Relaxed structures: amorphous SiO2/HfO2 with an oxide layer of 75% Cs and 25% Sc

Each slab has the added oxide between SiO2 below and HfO2 above. Learned potentials melted, quenched and relaxed it. DFT then relaxed only its middle, for up to 12 steps.

A slab (Cs6Hf24O102Sc2Si24), relaxed in r2SCAN:
158
Lattice="10.5 0 0 0 10.5 0 0 0 30" pbc="T T F"
O 6.931 1.698 5.161
O 6.355 4.455 5.39
O 7.755 9.486 5.385
O 8.863 3.273 5.51
O 6.727 7.056 5.66
O 9.401 7.14 5.748
Si 7.271 3.165 5.805
Si 6.895 0.259 5.962
O 0.881 2.665 5.998
Si 8.002 7.991 6.047
O 5.298 10.439 5.965
O 4.234 6.1 6.075
Si 5.842 5.8 6.206
O 1.516 6.285 6.213
O 3.029 1.208 6.582
Si 10.006 3.238 6.647
O 3.01 3.944 6.605
Si 2.876 5.554 6.798
Si 10.464 6.344 6.754
Si 2.219 2.569 6.917
O 10.113 4.796 7.093
Si 4.367 0.51 7.168
O 7.133 3.147 7.417
O 7.339 0.576 7.521
O 8.03 8.326 7.631
O 6.109 5.636 7.793
O 9.803 2.257 7.965
O 5.075 1.674 8.07
O 4.183 9.731 8.13
O 10.271 7.116 8.178
Si 6.678 1.872 8.288
O 2.779 5.827 8.398
O 1.797 2.549 8.496
Si 4.637 6.017 8.793
Si 8.895 7.682 8.836
O 5.003 7.554 9.069
Si 0.365 2.216 9.18
Si 4.639 9.058 9.524
O 7.455 1.942 9.686
O 8.031 6.575 9.7
O 9.177 8.858 9.933
O 0.599 0.841 10.009
O 4.623 5.097 10.099
O 5.811 10.065 10.084
O 0.046 3.39 10.23
O 7.079 4.25 10.642
O 3.575 8.896 10.712
Cs 3.592 2.518 10.763
Si 7.476 5.792 11.024
Si 7.446 2.762 11.099
Si 8.971 9.22 11.509
Si 6.205 0.177 11.565
Si 0.858 0.521 11.604
O 6.077 6.415 11.667
O 6.32 1.814 11.828
Si 10.381 3.26 11.843
Si 4.659 5.46 11.75
O 7.706 10.179 11.818
O 2.366 0.173 12.029
O 8.787 2.844 12.03
O 3.078 5.963 11.957
O 10.328 9.902 12.05
O 8.719 5.538 12.053
Si 3.491 9.47 12.252
O 0.62 1.91 12.394
O 8.731 7.939 12.419
O 0.79 4.38 12.517
O 4.939 10.283 12.492
O 4.94 4.266 12.735
O 0.582 6.811 12.83
Si 1.788 5.685 12.991
Si 9.462 6.643 13.037
O 3.172 8.559 13.453
O 2.313 5.331 14.431
O 9.014 6.386 14.512
Cs 3.538 2.667 14.708
Cs 7.049 4.173 14.989
O 8.689 9.458 15.271
Cs 4.487 7.062 15.465
Cs 1.344 9.329 15.59
Cs 0.226 4.365 16.106
Sc 8.606 7.647 16.115
Hf 8.523 0.206 16.74
O 6.936 6.757 16.742
O 10.195 1.277 16.806
O 7.01 1.496 16.762
O 10.348 7.166 16.872
O 8.373 9.039 17.958
O 1.767 2.865 18.46
O 4.898 2.89 18.459
O 4.956 8.133 18.533
O 1.76 0.339 18.605
O 4.943 0.361 18.623
O 1.71 5.616 18.583
O 4.997 5.627 18.569
O 1.797 8.143 18.588
Hf 6.553 1.652 18.727
Hf 6.69 6.884 18.705
O 8.584 0.93 18.83
Hf 0.115 1.597 18.767
O 8.639 6.044 18.762
Hf 0.051 6.913 18.791
Hf 3.347 1.7 19.09
Hf 3.372 6.951 19.101
O 7.007 3.289 19.783
O 10.179 3.3 19.759
O 10.224 8.488 20.044
Hf 8.543 9.693 20.009
Hf 1.562 4.271 20.08
Hf 5.14 4.283 20.067
O 6.942 8.421 20.125
Hf 1.62 9.5 20.129
Hf 5.115 9.48 20.116
Sc 8.596 4.585 20.173
O 6.746 0.434 20.513
O 10.457 0.443 20.521
O 3.343 3.132 20.474
O 6.714 5.687 20.546
O 3.378 8.358 20.538
O 3.338 0.373 20.63
O 3.35 5.625 20.605
O -0.001 5.678 20.589
O 1.594 4.493 22.233
O 5.101 4.496 22.23
O 8.603 4.489 22.231
O 1.6 9.744 22.235
O 5.103 9.745 22.235
O 8.598 9.739 22.232
O 1.601 1.77 22.424
O 5.1 1.771 22.421
O 8.6 1.765 22.427
O 1.6 7.02 22.424
O 5.1 7.021 22.422
O 8.602 7.016 22.424
Hf 3.35 0.654 22.716
Hf 6.849 0.652 22.717
Hf 10.35 0.651 22.716
Hf 3.349 5.905 22.713
Hf 6.849 5.903 22.712
Hf 10.35 5.899 22.717
Hf 1.6 3.237 23.815
Hf 5.1 3.238 23.812
Hf 8.6 3.236 23.815
Hf 1.6 8.487 23.817
Hf 5.101 8.488 23.815
Hf 8.6 8.485 23.815
O 3.351 2.088 24.241
O 6.847 2.089 24.242
O 10.351 2.086 24.242
O 3.348 4.529 24.183
O 6.849 4.53 24.183
O 10.347 4.527 24.192
O 3.351 7.337 24.243
O 6.849 7.337 24.238
O 10.351 7.336 24.243
O 3.35 9.779 24.187
O 6.851 9.778 24.191
O 10.348 9.777 24.187

A slab (Cs6Hf24O102Sc2Si24), relaxed in r2SCAN:
158
Lattice="10.5 0 0 0 10.5 0 0 0 30" pbc="T T F"
O 0.493 5.216 5.094
O 2.573 7.153 5.282
O 10.473 7.84 5.537
O 10.097 2.412 5.698
Si 1.056 6.641 5.72
O 5.292 7.533 5.802
O 3.752 9.564 5.834
O 7.954 8.522 5.947
Si 0.107 3.94 6.086
Si 3.743 7.962 6.134
O 7.368 5.939 6.162
O 5.491 1.182 6.301
Si 6.806 7.455 6.417
O 10.063 10.273 6.424
Si 9.496 8.738 6.489
O 2.925 1.389 6.573
Si 4.159 0.345 6.726
O 8.011 1.134 6.834
Si 9.605 1.288 6.806
O 1.523 3.655 6.79
O 6.892 3.44 6.954
O 9.396 4.462 7.024
Si 6.64 1.864 7.231
Si 7.82 4.749 7.187
O 1.114 6.364 7.312
Si 2.595 2.684 7.464
O 3.295 7.754 7.699
O 3.906 3.559 7.783
O 6.683 7.696 8.029
O 9.544 8.254 8.05
O 10.08 1.79 8.3
O 5.128 5.672 8.251
O 4.412 10.347 8.262
Si 2.109 6.927 8.444
O 7.615 5.301 8.706
O 6.284 1.548 8.797
O 2.072 2.208 8.9
Si 4.027 4.717 8.904
Si 6.416 6.373 8.914
O 2.72 5.636 9.182
Si 5.253 0.515 9.453
Si 0.619 1.961 9.514
Si 9.969 7.562 9.483
O 1.123 7.721 9.494
O 9.722 6.003 10.042
O 0.264 3.305 10.339
O 6.167 10.001 10.32
O 4.478 4.184 10.355
O 6.532 6.991 10.43
O 0.745 0.718 10.523
O 4.226 1.19 10.477
O 8.955 8.359 10.483
Si 7.722 7.702 11.332
O 8.223 3.869 11.365
Si 9.155 5.269 11.423
O 7.536 1.238 11.836
Si 6.613 10.363 11.843
Si 0.817 3.56 11.859
O 2.355 3.932 11.882
Si 3.987 4.188 11.955
Si 4.115 1.248 12.092
Si 1.016 0.685 12.151
O 8.331 6.454 12.195
O 7.226 8.925 12.321
O 10.417 4.826 12.357
O 2.646 0.739 12.493
Si 7.842 2.72 12.46
Cs 3.191 7.898 12.531
O 4.525 2.728 12.562
O 5.253 0.202 12.687
O 0.475 2.177 12.654
O 0.422 9.841 12.694
O 4.399 5.409 12.811
O 7.776 2.994 13.953
Sc 0.49 9.334 14.68
O 2.115 8.387 15.229
O 0.127 0.571 15.363
Cs 7.444 8.007 15.914
Cs 9.992 4.414 16.12
Cs 4.346 5.365 16.266
O 10.123 8.643 16.34
Cs 3.506 0.772 16.454
Sc 1.407 7.878 17.073
Hf 10.257 0.197 17.279
O 7.393 5.654 17.346
O 0.735 2.094 17.446
O 1.741 5.96 17.45
Cs 6.99 2.615 17.626
O 1.561 9.809 17.705
O 8.306 10.475 17.983
O 5.533 0.393 18.937
O 5.467 4.641 19
O 5.641 7.846 18.991
Hf 6.868 6.155 19.111
O 2.849 7.848 19.11
O 8.173 7.837 19.087
O 0.185 4.297 19.179
O 0.402 7.737 19.197
Hf 1.337 2.493 19.263
Hf 6.99 9.493 19.316
O 0.164 0.597 19.364
O 2.763 3.928 19.509
Hf 1.662 5.91 19.461
O 2.765 1.033 19.62
Hf 1.735 9.535 19.735
O 8.415 2.536 20.386
O 8.355 5.782 20.492
Hf 4.503 0.655 20.628
Hf 4.444 4.385 20.635
Hf 4.319 7.747 20.628
Hf 9.509 7.721 20.62
Hf 9.387 0.864 20.832
Hf 9.501 4.204 20.771
O 3.163 6.042 20.836
O 8.354 9.669 20.801
O 3.254 9.479 21.032
O 5.216 2.507 21.116
O 5.755 9.477 21.129
O 0.421 2.488 21.181
O 0.341 6.01 21.169
O 5.669 6.09 21.157
O 0.368 9.393 21.235
O 4.468 0.753 22.833
O 9.719 0.75 22.829
O 4.468 4.257 22.835
O 9.72 4.252 22.825
O 4.468 7.753 22.836
O 9.717 7.751 22.826
O 1.748 0.75 23.032
O 6.998 0.749 23.019
O 1.75 4.249 23.029
O 6.999 4.25 23.02
O 6.995 7.748 23.027
O 1.749 7.752 23.031
Hf 0.636 2.499 23.314
Hf 5.883 2.499 23.31
Hf 0.636 6 23.311
Hf 5.881 5.997 23.318
Hf 0.635 9.499 23.314
Hf 5.883 9.5 23.313
Hf 3.223 0.75 24.421
Hf 8.469 0.748 24.411
Hf 3.221 4.249 24.422
Hf 8.471 4.247 24.41
Hf 3.221 7.75 24.422
Hf 8.472 7.746 24.412
O 2.076 2.5 24.846
O 4.519 2.503 24.787
O 7.325 2.497 24.834
O 9.767 2.502 24.785
O 2.075 6 24.842
O 4.518 6 24.797
O 7.326 5.995 24.84
O 9.767 5.997 24.782
O 2.077 9.5 24.845
O 4.52 9.502 24.791
O 7.327 9.501 24.835
O 9.768 9.496 24.785

A slab (Cs6Hf24O102Sc2Si24), relaxed in r2SCAN:
158
Lattice="10.5 0 0 0 10.5 0 0 0 30" pbc="T T F"
O 1.396 0.926 5.227
O 4.021 1.155 5.269
O 2.792 8.955 5.274
O 6.609 2.054 5.422
O 0.823 3.657 5.532
Si 2.76 0.124 5.687
O 9.337 1.757 5.674
O 4.261 6.503 5.724
O 4.731 3.863 5.797
Si 0.438 2.083 5.917
Si 5.057 2.26 5.955
O 1.676 6.366 6.121
Si 2.963 7.455 6.104
O 9.622 5.495 6.333
Si 7.914 2.068 6.427
Si 0.707 5.04 6.471
Si 5.08 5.308 6.522
O 6.716 5.609 6.535
O 8.079 3.522 7.131
Si 8.201 5.135 7.104
O 2.84 0.066 7.306
O 0.707 1.94 7.499
O 7.493 1.018 7.618
O 5.08 1.998 7.568
O 3.342 8.028 7.581
O 5.368 9.921 7.881
O 1.086 4.467 7.983
O 4.499 5.243 8.051
Si 3.788 9.513 8.075
Si 6.01 0.874 8.297
O 8.447 5.785 8.561
Si 0.792 3.009 8.702
O 9.982 2.748 9.64
O 2.106 2.814 9.59
Si 5.087 5.158 9.614
O 3.251 9.361 9.658
O 5.836 1.13 9.867
O 4.872 3.621 9.987
Si 8.07 6.285 10.017
O 6.614 5.537 10.147
O 7.867 7.883 10.297
O 1.271 7.466 10.386
O 4.234 6.18 10.539
O 9.926 0.101 10.562
Si 5.119 2.265 10.811
Si 2.362 8.623 10.813
Si 9.981 1.72 10.898
O 9.431 5.938 10.865
Si 2.256 2.618 11.187
O 3.631 1.751 11.317
O 5.639 8.367 11.397
Si 0.152 6.843 11.458
O 0.913 1.844 11.66
Si 7.237 8.467 11.693
O 1.58 9.736 11.73
Si 4.62 7.154 11.781
O 8.708 1.937 11.861
Si 10.467 9.765 11.868
O 2.287 3.977 12.022
O 3.257 7.987 12.025
O 9.982 8.232 12.018
O 6.018 2.441 12.079
O 7.519 10.011 12.114
O 0.873 6.066 12.661
Si 8.351 0.711 12.903
O 7.535 7.478 12.933
O 5.139 6.482 13.149
O 9.834 -0.001 13.196
Si 1.378 4.575 13.289
Cs 4.601 0.018 13.482
Sc 6.621 3.159 13.76
O 0.173 3.74 13.836
O 7.212 5.036 13.907
Si 6.625 6.529 13.934
O 7.599 1.319 14.165
O 2.469 4.913 14.434
O 4.956 3.055 14.697
Cs 1.953 7.72 15.072
O 6.613 7.185 15.391
Hf 3.94 4.448 15.75
Cs 0.888 1.666 15.875
Cs 9.36 5.243 15.962
O 4.021 6.391 16.075
Cs 6.044 1.291 16.816
O 5.873 4.575 16.955
O 2.876 3.53 17.099
Sc 5.608 6.647 17.129
Cs 9.46 8.88 17.45
O 0.009 2.254 18.503
O 1.353 7.533 18.489
O 7.003 7.546 18.468
O 1.223 10.361 18.556
O 4.37 7.91 18.651
O 8.011 5.131 18.789
O 4.319 5.32 18.824
O 7.488 10.328 18.776
O 4.291 10.392 18.841
Hf 6.14 4.142 18.946
O 0.787 4.828 18.959
Hf 2.682 3.983 19.059
Hf 2.562 9.004 19.138
O 7.546 2.642 19.17
O 4.728 2.755 19.343
Hf 5.972 9.127 19.32
Hf 9.471 3.72 19.412
Hf 0.666 1.081 20.103
O 9.55 7.57 20.07
O 2.346 2.345 20.157
Hf 0.787 6.537 20.201
Hf 7.864 6.606 20.269
Hf 7.961 1.014 20.358
Hf 4.084 1.181 20.377
Hf 4.287 6.594 20.411
O 6.082 5.175 20.721
O 2.571 7.718 20.698
O 9.572 10.37 20.74
O 6.005 0.184 20.827
O 9.549 2.383 20.83
O 2.653 5.18 20.775
O 6.045 7.812 20.809
O 2.499 10.379 20.8
O 9.54 5.185 20.86
O 0.794 1.094 22.459
O 4.304 1.094 22.461
O 7.794 1.095 22.462
O 0.799 6.345 22.459
O 4.302 6.343 22.46
O 7.796 6.345 22.46
O 0.799 3.814 22.648
O 4.301 3.813 22.65
O 7.803 3.814 22.652
O 0.794 9.065 22.663
O 4.298 9.065 22.66
O 7.792 9.063 22.661
Hf 2.55 4.928 22.937
Hf 6.051 4.931 22.937
Hf 9.55 4.929 22.939
Hf 2.546 10.176 22.944
Hf 6.046 10.181 22.949
Hf 9.543 10.177 22.946
Hf 0.797 2.341 24.042
Hf 4.298 2.342 24.044
Hf 7.798 2.343 24.046
Hf 0.795 7.588 24.049
Hf 4.297 7.589 24.049
Hf 7.793 7.589 24.05
O 2.546 1.042 24.416
O 6.047 1.046 24.425
O 9.544 1.043 24.418
O 2.546 6.289 24.415
O 6.047 6.291 24.419
O 9.547 6.291 24.417
O 2.547 3.484 24.462
O 6.049 3.489 24.463
O 9.551 3.487 24.468
O 2.546 8.732 24.471
O 6.043 8.736 24.477
O 9.542 8.733 24.473

A slab (Cs6Hf24O102Sc2Si24), relaxed in r2SCAN:
158
Lattice="10.5 0 0 0 10.5 0 0 0 30" pbc="T T F"
O 1.267 0.123 5.309
O 0.49 7.967 5.414
O 6.557 0.323 5.503
O 2.345 2.781 5.481
O 9.202 10.196 5.55
O 3.813 0.568 5.621
O 9.549 5.747 5.802
Si 2.338 1.19 5.939
O 5.148 8.707 5.91
Si 0.176 9.542 5.881
O 1.743 5.409 5.966
O 7.135 4.186 6.127
O 4.388 4.452 6.194
Si 0.481 6.482 6.199
O 7.004 6.656 6.223
Si 5.132 10.328 6.166
Si 2.765 4.144 6.336
Si 7.849 10.387 6.434
Si 8.097 5.47 6.503
Si 6.256 7.944 6.841
Si 5.749 4.013 7.018
O 7.51 8.94 7.105
O 1.971 1.234 7.522
O 0.181 9.492 7.495
O 5.652 2.505 7.572
O 7.8 0.941 7.696
O 5.297 0.058 7.792
O 0.517 6.892 7.773
O 2.685 3.723 7.906
O 8.501 5.274 8.078
O 5.387 7.601 8.172
Si 6.307 1.23 8.343
O 5.978 4.854 8.408
Si 0.326 8.301 8.564
Si 2.272 2.344 8.652
Si 7.303 5.363 9.151
O 9.544 8.212 9.535
O 3.559 2.14 9.597
O 0.921 2.231 9.58
O 1.61 8.37 9.608
O 7.265 6.868 9.677
Si 5.86 7.683 9.719
O 6.516 1.503 9.919
O 7.616 4.418 10.398
O 6.024 9.141 10.358
Cs 10.477 5.069 10.501
O 8.981 2.088 10.569
O 10.182 10.422 10.603
O 4.968 6.777 10.745
Si 10.494 1.507 10.771
Si 3.792 2.93 10.992
Si 9.541 8.963 11.009
O 5.226 3.632 11.087
O 2.86 4.261 11.143
Si 7.561 1.621 11.19
Si 1.778 8.27 11.255
Si 6.635 4.107 11.65
O 2.172 6.736 11.698
O 8.155 8.673 11.73
O 2.747 9.475 11.748
O 0.269 8.332 11.89
Si 6.534 9.381 11.939
O 7.396 0.326 12.082
O 3.538 1.77 12.086
O 0.59 1.924 12.176
O 7.271 2.803 12.324
Si 5.429 6.608 12.312
Si 2.745 5.357 12.403
Si 3.581 0.137 12.632
O 6.558 5.429 12.552
O 5.128 10.204 12.592
O 6.058 7.983 12.832
O 4.146 5.938 13.045
O 1.952 4.5 13.483
Sc 1.763 2.31 13.744
O 2.814 0.46 13.996
O 0.657 2.11 15.25
Cs 8.219 2.27 15.414
Cs 5.141 5.3 15.869
Cs 0.771 6.138 15.873
Cs 5.778 9.24 15.867
Cs 0.799 9.689 16.077
O 8.679 7.754 16.624
O 3.497 7.62 16.68
O 2.595 3.91 16.923
Sc 0.863 2.868 17.073
O 9.681 4.009 17.171
O 10.221 1.528 18.296
O 4.676 2.268 18.543
O 4.565 5.737 18.53
O 7.247 5.795 18.49
Hf 8.422 7.648 18.465
O 4.655 9.498 18.537
Hf 3.397 7.584 18.556
O 7.324 9.505 18.577
O 2.118 2.188 18.708
O 7.631 2.353 18.723
O 2.059 5.887 18.692
O 2.147 9.438 18.669
Hf 3.358 4.071 18.811
Hf 8.628 4.293 18.84
O 9.815 9.104 19.033
Hf 3.545 0.601 19.093
Hf 8.705 0.477 19.173
O 9.719 6.212 19.193
Hf 6.06 2.397 20.14
O 10.155 3.873 20.092
Hf 5.931 5.844 20.117
Hf 0.741 2.184 20.198
Hf 0.839 5.7 20.21
O 4.784 7.599 20.221
Hf 5.978 9.294 20.157
Hf 0.88 9.405 20.213
O 4.872 4.051 20.35
O 4.879 0.618 20.533
O 2.124 4.03 20.585
O 7.379 4.145 20.62
O 1.724 7.584 20.634
O 7.318 7.616 20.561
O 2.152 0.56 20.674
O 7.361 0.586 20.679
O 10.067 0.583 20.666
O 0.93 2.33 22.31
O 6.176 2.336 22.315
O 0.922 5.834 22.313
O 6.174 5.83 22.3
O 0.923 9.325 22.315
O 6.177 9.326 22.308
O 3.454 2.328 22.509
O 8.703 2.333 22.503
O 3.448 5.83 22.502
O 8.701 5.833 22.512
O 3.451 9.328 22.503
O 8.702 9.334 22.516
Hf 2.339 0.579 22.794
Hf 7.59 0.583 22.799
Hf 2.338 4.079 22.793
Hf 7.587 4.083 22.793
Hf 2.333 7.58 22.797
Hf 7.589 7.582 22.794
Hf 4.922 2.33 23.898
Hf 10.174 2.332 23.892
Hf 4.924 5.829 23.885
Hf 10.172 5.831 23.901
Hf 4.923 9.327 23.891
Hf 10.175 9.331 23.902
O 0.967 0.581 24.265
O 3.776 0.578 24.322
O 6.216 0.579 24.266
O 9.027 0.588 24.327
O 0.967 4.083 24.265
O 3.776 4.081 24.319
O 6.217 4.086 24.265
O 9.025 4.08 24.322
O 0.966 7.582 24.275
O 3.775 7.579 24.318
O 6.215 7.576 24.261
O 9.024 7.582 24.327

A slab (Cs6Hf24O102Sc2Si24), relaxed in r2SCAN:
158
Lattice="10.5 0 0 0 10.5 0 0 0 30" pbc="T T F"
O 7.506 3.908 5.109
O 5.923 6.235 5.299
O 10.264 2.8 5.387
Si 8.931 3.667 5.896
O 4.933 3.802 5.943
Si 6.281 4.722 5.871
O 3.517 6.931 5.928
O 5.306 8.948 5.941
O 1.143 0.468 6.017
O 2.437 2.69 6.023
O 4.754 1.205 6.235
O 9.44 5.187 6.205
Si 5.055 7.336 6.165
Si 0.943 2.064 6.302
O 1.452 8.335 6.423
Si 3.985 2.627 6.572
O 1.377 5.684 6.748
Si 2.263 7.018 6.931
Si 4.836 10.209 6.9
Si 1.723 9.815 7.002
O 8.547 2.899 7.278
O 3.308 9.922 7.327
O 6.855 5.044 7.36
Si 10.419 5.594 7.427
O 5.298 7.05 7.752
O 0.447 2.175 7.872
O 3.798 2.827 8.176
O 10.167 6.987 8.203
O 5.816 10.239 8.205
Si 6.586 6.3 8.344
O 7.691 7.498 8.409
O 1.031 9.946 8.424
Si 9.658 3 8.457
O 2.628 7.058 8.512
O 10.247 4.505 8.609
Si 9.078 7.587 9.245
Si 4.502 2.553 9.613
O 8.873 2.414 9.701
O 6.105 2.965 9.733
O 9.543 9.056 9.748
Si 5.671 10.447 9.796
O 6.138 5.957 9.915
Si 0.636 9.442 9.887
O 4.431 0.99 9.993
Si 2.337 6.853 10.067
O 7.033 0.645 10.39
Si 7.42 2.219 10.395
O 1.344 8.075 10.41
O 1.559 5.473 10.453
O 8.964 6.645 10.555
O 5.338 9.145 10.6
O 3.563 3.296 10.687
O 3.749 6.86 10.859
O 1.054 0.041 10.993
Si 5.244 6.268 11.268
O 10.373 3.727 11.848
O 7.782 2.686 11.896
Si 1.011 4.886 11.867
O 4.967 4.891 12.112
Si 9.1 6.429 12.138
Si 3.787 3.799 12.202
Sc 4.588 8.915 12.368
O 5.731 7.254 12.452
Si 1.64 10.227 12.503
O 8.285 5.106 12.55
O 0.214 6.172 12.559
O 2.641 8.967 12.607
Si 8.921 3.58 12.699
O 2.347 4.438 12.701
O 2.367 1.05 13.118
O 8.733 7.649 13.101
O 4.314 2.711 13.263
O 0.352 9.894 13.399
O 4.824 0.07 13.539
Cs 7.795 0.233 13.665
Si 3.802 1.274 13.9
O 9.03 3.088 14.177
Hf 10.39 8.107 14.176
Cs 6.922 5.673 15.062
O 3.564 1.507 15.484
Cs 3.143 5.824 15.457
O 0.591 6.864 15.543
O 9.553 8.965 15.587
Cs 0.334 1.309 15.699
O 1.954 3.729 17.063
O 4.988 3.718 17.158
Hf 0.003 7.868 17.23
O 1.476 9.223 17.178
Hf 3.434 2.534 17.262
Cs 5.278 9.202 17.562
Cs 8.97 3.936 17.662
O 8.643 8.278 17.826
O 3.278 0.87 18.531
O 0.27 6.171 18.49
O 6.79 5.624 18.729
O 7.275 0.301 18.834
O 3.654 5.936 18.774
O 10.363 0.614 18.871
Sc 1.803 4.747 18.943
Hf 5.164 4.523 19.036
Hf 1.71 9.994 19.007
O 3.327 3.348 19.327
Hf 8.84 9.629 19.272
O 0.248 8.603 19.461
O 0.674 3.427 19.787
O 2.909 8.703 19.816
O 5.589 2.768 19.988
O 5.523 7.945 20.13
O 8.532 2.719 20.162
Hf 7.037 1.456 20.434
Hf 3.713 1.659 20.448
Hf 7.037 6.708 20.424
Hf 10.346 6.821 20.438
Hf 10.297 1.887 20.486
Hf 3.742 7.086 20.452
O 8.533 8.07 20.53
O 1.824 0.716 20.831
O 1.75 5.954 20.827
O 5.258 5.495 20.949
O 8.835 5.594 20.92
O 8.787 0.295 21.028
O 5.199 0.437 20.964
O 0.021 1.592 22.591
O 3.52 1.593 22.59
O 7.021 1.597 22.59
O 0.023 6.841 22.577
O 3.519 6.84 22.574
O 7.017 6.844 22.573
O 0.024 4.311 22.773
O 3.52 4.311 22.775
O 7.022 4.316 22.777
O 0.02 9.565 22.781
O 3.519 9.566 22.781
O 7.022 9.569 22.785
Hf 1.77 0.18 23.073
Hf 5.27 0.18 23.072
Hf 8.772 0.181 23.074
Hf 1.772 5.428 23.056
Hf 5.27 5.427 23.055
Hf 8.774 5.427 23.053
Hf 0.023 2.845 24.172
Hf 3.521 2.843 24.172
Hf 7.022 2.845 24.172
Hf 0.02 8.089 24.164
Hf 3.519 8.086 24.163
Hf 7.02 8.087 24.163
O 1.774 1.546 24.549
O 5.272 1.545 24.548
O 8.772 1.548 24.549
O 1.774 6.791 24.533
O 5.269 6.79 24.531
O 8.769 6.793 24.527
O 1.771 3.99 24.59
O 5.27 3.988 24.588
O 8.774 3.99 24.587
O 1.768 9.233 24.594
O 5.269 9.231 24.592
O 8.771 9.233 24.596

A slab (Cs6Hf24O102Sc2Si24), relaxed in r2SCAN:
158
Lattice="10.5 0 0 0 10.5 0 0 0 30" pbc="T T F"
O 0.204 5.249 5.261
O 2.096 7.242 5.394
O 9.776 2.42 5.516
O 10 7.893 5.617
O 7.37 8.236 5.599
O 7.091 1.838 5.662
O 4.869 7.239 5.73
O 8.949 10.359 5.725
Si 0.604 6.722 5.882
Si 8.625 1.405 6.148
Si 10.411 3.842 6.098
Si 3.409 7.758 6.239
Si 8.78 8.806 6.198
O 4.255 3.054 6.266
O 3.461 9.398 6.264
Si 5.748 2.313 6.549
Si 6.324 7.329 6.452
O 7.015 5.874 6.641
O 1.421 3.504 6.681
O 9.135 4.276 7.011
O 5.224 0.851 7.07
Si 2.862 2.906 7.188
Si 3.783 0.12 7.295
O 2.651 1.291 7.257
O 6.499 3.457 7.421
Si 7.624 4.631 7.465
O 0.657 6.54 7.499
O 3.221 7.095 7.717
O 8.755 1.414 7.791
O 8.639 8.682 7.847
O 6.136 8.044 7.916
Si 1.826 6.92 8.541
O 3.176 3.6 8.646
Si 7.291 8.768 8.806
O 3.758 9.966 8.756
O 7.843 4.937 9.029
O 1.49 8.39 9.143
O 7.026 10.352 9.054
Si 8.005 1.179 9.285
O 2.352 5.778 9.636
O 7.149 2.523 9.845
Si 2.627 9.412 9.763
Si 3.438 4.468 9.979
O 5.172 4.538 10.024
Si 6.793 4.156 10.107
O 7.221 8.044 10.249
O 1.891 0.165 10.429
Cs 9.893 6.546 10.442
O 9.03 0.735 10.455
O 3.427 8.489 10.815
O 2.928 3.379 11.059
O 7.35 4.654 11.56
Si 6.965 8.432 11.845
Si 1.649 0.468 12.024
Si 9.118 0.268 12.076
O 5.537 9.195 12.19
O 8.241 9.339 12.199
O 3.07 5.284 12.319
Si 3.908 8.924 12.289
O 0.194 10.276 12.343
O 0.579 4.338 12.378
O 1.608 1.973 12.454
Si 2.109 3.627 12.513
O 6.929 7.023 12.636
O 2.992 10.216 12.722
Cs 5.894 2.263 12.88
Si 7.612 5.557 12.954
O 8.553 1.305 13.09
O 9.214 5.966 13.073
O 3.603 7.746 13.322
Si 0.089 5.273 13.613
Si 2.949 6.266 13.567
O 1.278 6.416 13.832
O 2.354 3.597 14.125
O 7.208 4.789 14.259
O 3.566 5.754 14.951
O 10.361 4.698 15.13
Cs 9.996 1.596 15.723
Hf 1.994 4.772 15.83
Cs 5.037 7.889 16.108
Cs 10.046 8.133 16.065
Sc 8.174 4.764 16.224
Cs 4.77 1.842 16.26
O 7.475 3.051 16.772
O 7.549 6.504 16.791
O 1.833 6.419 16.887
O 2.538 3.379 17.021
O 8.807 4.752 18.375
O 8.626 1.134 18.611
O 0.825 1.243 18.637
O 3.342 8.374 18.621
O 8.613 8.401 18.636
O 3.365 1.162 18.66
O 6.123 1.197 18.686
O 6.206 4.764 18.682
O 6.126 8.325 18.707
O 0.793 8.388 18.683
Hf 7.478 2.957 18.815
Hf 7.475 6.562 18.823
Hf 2.015 6.756 18.845
Hf 2.087 2.824 18.93
O 1.149 4.743 18.857
Sc 2.201 10.025 19.173
Hf 7.442 10.023 19.17
O 3.705 6.274 19.916
O 3.707 3.203 20.075
Hf 10.084 4.76 20.139
Hf 10.016 1.249 20.204
Hf 4.757 1.254 20.186
Hf 4.733 8.243 20.158
Hf 9.994 8.302 20.23
O 8.926 3.046 20.282
Hf 5.007 4.764 20.271
O 8.921 6.48 20.281
O 3.678 9.998 20.548
O 6.2 2.971 20.637
O 6.175 6.549 20.649
O 0.911 6.616 20.639
O 8.84 10.031 20.597
O 0.913 2.928 20.672
O 0.86 10.041 20.703
O 6.141 10.022 20.696
O 5 1.268 22.335
O 10.251 1.269 22.334
O 5 4.768 22.336
O 10.251 4.767 22.331
O 5 8.267 22.333
O 10.25 8.273 22.333
O 2.279 1.272 22.528
O 7.529 1.265 22.533
O 2.279 4.771 22.53
O 7.527 4.764 22.53
O 2.278 8.273 22.525
O 7.528 8.269 22.531
Hf 1.165 3.021 22.816
Hf 6.413 3.015 22.82
Hf 1.164 6.523 22.813
Hf 6.414 6.517 22.818
Hf 1.161 10.022 22.814
Hf 6.414 10.018 22.819
Hf 3.748 1.269 23.92
Hf 9.002 1.267 23.922
Hf 3.75 4.77 23.921
Hf 9.001 4.766 23.917
Hf 3.748 8.271 23.916
Hf 9.001 8.27 23.919
O 2.603 3.022 24.345
O 5.045 3.018 24.293
O 7.854 3.018 24.347
O 10.296 3.021 24.29
O 2.604 6.522 24.34
O 5.047 6.522 24.293
O 7.856 6.516 24.342
O 10.297 6.522 24.287
O 2.597 10.022 24.344
O 5.039 10.018 24.287
O 10.292 10.022 24.289
O 7.849 10.018 24.352
